Relaxed surfaces of Zn6As3Br2Cl (Pbam)

Miller indices refer to the conventional cell with roughly a = 6.7 Å, b = 39.7 Å, c = 4.2 Å. A slab's termination, or an adsorbate's site, needn't be the most stable one. Unless it was free, the lattice is the bulk crystal's, which may come from another functional.

A (010) slab (12 As, 8 Br, 4 Cl and 24 Zn atoms), relaxed in r2SCAN+rVV10 with the first 35 atoms held:
48
Lattice="4.2045 0 0 0 6.7448 0 0 0 51.559" pbc="T T F"
Br 2.102 5.574 11.211
Zn 2.102 1.555 11.609
Zn 2.102 5.033 13.707
Br 2.102 1.015 14.103
As 0 4.373 14.556
Zn 0 2.188 15.448
Zn 0 5.566 16.601
As 0 1.008 17.504
Cl 2.102 4.37 17.809
Zn 2.102 1.718 18.334
Zn 2.102 5.027 20.104
Cl 2.102 2.374 20.628
As 0 5.737 20.933
Zn 0 1.179 21.836
Zn 0 4.557 22.989
As 0 2.372 23.881
Br 2.102 5.73 24.335
Zn 2.102 1.712 24.731
Zn 2.102 5.19 26.828
Br 2.102 1.171 27.227
As 0 4.526 27.674
Zn 0 2.346 28.575
Zn 0 5.718 29.721
As 0 1.154 30.622
Br 2.102 4.543 31.069
Zn 2.102 1.817 31.468
Zn 2.102 5.085 33.565
Br 2.102 2.358 33.961
As 0 5.745 34.414
Zn 0 1.185 35.307
Zn 0 4.551 36.46
As 0 2.365 37.363
Cl 2.102 5.747 37.667
Zn 2.102 1.655 38.192
Zn 2.102 5.09 39.962
Br 2.102 2.073 7.225
Zn 2.102 4.525 7.486
As 0 5.539 7.791
Zn 0 1.036 8.63
Zn 0 4.398 9.899
As 0 2.18 10.723
Cl 2.102 1.021 40.474
As 0 4.43 40.838
Zn 0 2.202 41.65
Zn 0 5.558 42.94
As 0 1.063 43.756
Zn 2.102 2.073 44.072
Br 2.102 4.526 44.344

A (010) slab (12 As, 8 Br, 4 Cl and 24 Zn atoms), relaxed in r2SCAN+rVV10:
48
Lattice="4.2045 0 0 0 6.7448 0 0 0 51.8861" pbc="T T F"
Cl 2.102 2.273 7.377
Zn 2.102 4.606 7.508
As 0 5.671 7.736
Zn 0 1.174 8.577
Zn 0 4.567 9.871
As 0 2.331 10.662
Br 2.102 5.706 11.213
Zn 2.102 1.71 11.535
Zn 2.102 5.226 13.722
Br 2.102 1.203 14.06
As 0 4.547 14.549
Zn 0 2.357 15.429
Zn 0 5.733 16.597
As 0 1.174 17.481
Br 2.102 4.558 17.941
Zn 2.102 1.835 18.328
Zn 2.102 5.088 20.437
Br 2.102 2.361 20.827
As 0 5.747 21.285
Zn 0 1.187 22.173
Zn 0 4.552 23.329
As 0 2.366 24.229
Cl 2.102 5.748 24.535
Zn 2.102 1.653 25.056
Zn 2.102 5.091 26.83
Cl 2.102 0.997 27.351
As 0 4.379 27.657
Zn 0 2.193 28.557
Zn 0 5.558 29.713
As 0 0.998 30.601
Br 2.102 4.384 31.059
Zn 2.102 1.657 31.449
Zn 2.102 4.91 33.558
Br 2.102 2.187 33.945
As 0 5.571 34.405
Zn 0 1.011 35.289
Zn 0 4.388 36.457
As 0 2.198 37.337
Br 2.102 5.542 37.826
Zn 2.102 1.518 38.164
Zn 2.102 5.035 40.351
Br 2.102 1.039 40.673
As 0 4.413 41.224
Zn 0 2.177 42.015
Zn 0 5.571 43.309
As 0 1.074 44.151
Zn 2.102 2.139 44.378
Cl 2.102 4.471 44.509

A (061) slab (36 As, 24 Br, 12 Cl and 72 Zn atoms), relaxed in r2SCAN+rVV10:
144
Lattice="6.7448 0 0 0 47.051 0 0 0 22.7486" pbc="T T F"
As 4.787 2.583 6.496
As 5.58 10.571 6.509
As 4.482 18.153 6.532
As 5.33 26.108 6.496
As 4.537 34.096 6.509
As 5.635 41.679 6.532
Br 4.811 6.633 7.011
Br 4.518 22.204 7.045
Br 5.307 30.159 7.011
Br 5.599 45.729 7.045
Cl 5.583 14.455 7.254
Cl 4.534 37.98 7.254
Zn 2.919 3.402 7.584
Zn 0.706 11.361 7.614
Zn 2.618 18.968 7.637
Zn 0.453 26.927 7.584
Zn 2.667 34.887 7.614
Zn 0.754 42.493 7.637
Zn 5.914 4.277 7.681
Zn 4.445 12.238 7.721
Zn 5.612 19.85 7.716
Zn 4.203 27.803 7.681
Zn 5.672 35.763 7.721
Zn 4.506 43.376 7.716
Zn 2.595 6.692 8.008
Zn 2.3 22.273 8.036
Zn 0.778 30.218 8.008
Zn 1.072 45.799 8.036
Zn 0.966 14.617 8.122
Zn 2.406 38.142 8.122
Zn 5.065 1.09 8.288
Zn 5.316 9.039 8.269
Zn 4.787 16.681 8.328
Zn 5.052 24.615 8.288
Zn 4.802 32.565 8.269
Zn 5.331 40.206 8.328
Br 2.399 9.007 8.543
Br 0.974 32.533 8.543
Br 1.25 1.062 8.58
As 1.328 4.835 8.566
As 2.287 12.788 8.62
As 1.028 20.42 8.59
Br 2.122 24.588 8.58
As 2.044 28.361 8.566
As 1.086 36.314 8.62
As 2.344 43.946 8.59
Cl 0.958 16.762 8.751
Cl 2.415 40.288 8.751
As 4.589 0.449 10.516
As 5.822 8.382 10.483
As 4.289 16.034 10.542
As 5.528 23.974 10.516
As 4.296 31.908 10.483
As 5.828 39.559 10.542
Br 4.673 4.411 10.63
Br 5.444 27.936 10.63
Cl 5.742 12.23 10.702
Br 4.378 19.995 10.659
Cl 4.375 35.756 10.702
Br 5.74 43.52 10.659
Zn 1.951 4.57 10.871
Zn 1.613 12.515 10.917
Zn 1.648 20.156 10.894
Zn 1.422 28.095 10.871
Zn 1.759 36.04 10.917
Zn 1.725 43.682 10.894
Zn 2.395 1.073 11.112
Zn 1.268 9.017 11.082
Zn 2.09 16.656 11.142
Zn 0.977 24.598 11.112
Zn 2.104 32.542 11.082
Zn 1.283 40.182 11.142
Zn 5.768 2.164 11.637
Zn 4.655 10.106 11.607
Zn 4.349 25.69 11.637
Zn 5.462 33.632 11.607
Zn 5.477 17.746 11.666
Zn 4.641 41.271 11.666
Zn 5.131 14.248 11.832
Zn 4.986 37.773 11.832
Zn 5.097 6.607 11.855
Zn 4.794 22.193 11.878
Zn 5.02 30.132 11.855
Zn 5.323 45.718 11.878
Cl 1.003 14.533 12.046
Cl 2.37 38.058 12.046
Br 2.367 6.768 12.09
Br 2.072 22.352 12.119
Br 1.005 30.294 12.09
Br 1.301 45.877 12.119
As 1.217 2.788 12.233
As 2.456 10.729 12.207
As 2.156 26.314 12.233
As 0.917 34.254 12.207
As 0.923 18.38 12.266
As 2.449 41.906 12.266
Cl 5.787 10 13.998
Cl 4.33 33.526 13.998
As 4.458 13.974 14.128
As 5.659 37.5 14.128
Br 4.623 2.175 14.168
As 5.717 6.342 14.159
Br 4.346 17.756 14.206
As 5.416 21.927 14.183
Br 5.494 25.7 14.168
As 4.401 29.868 14.159
Br 5.771 41.281 14.206
As 4.701 45.453 14.183
Zn 1.958 10.082 14.42
Zn 1.414 33.607 14.42
Zn 1.693 2.148 14.46
Zn 1.429 17.724 14.479
Zn 1.68 25.673 14.46
Zn 1.943 41.249 14.479
Zn 5.779 12.146 14.626
Zn 4.339 35.672 14.626
Zn 4.445 4.489 14.713
Zn 4.15 20.071 14.74
Zn 5.673 28.015 14.713
Zn 5.967 43.596 14.74
Zn 1.133 6.912 15.032
Zn 2.3 14.525 15.027
Zn 2.239 30.438 15.032
Zn 1.073 38.05 15.027
Zn 4.127 7.795 15.112
Zn 6.039 15.401 15.134
Zn 0.831 22.485 15.067
Zn 5.991 31.32 15.112
Zn 4.078 38.927 15.134
Zn 2.542 46.011 15.067
Zn 3.826 23.361 15.165
Zn 6.292 46.887 15.165
Cl 1.161 12.308 15.495
Cl 2.211 35.833 15.495
Br 2.227 4.559 15.703
Br 1.934 20.129 15.737
Br 1.146 28.084 15.703
Br 1.438 43.655 15.737
As 2.262 8.609 16.217
As 1.165 16.192 16.24
As 1.11 32.135 16.217
As 2.207 39.717 16.24
As 1.415 0.654 16.253
As 1.957 24.18 16.253
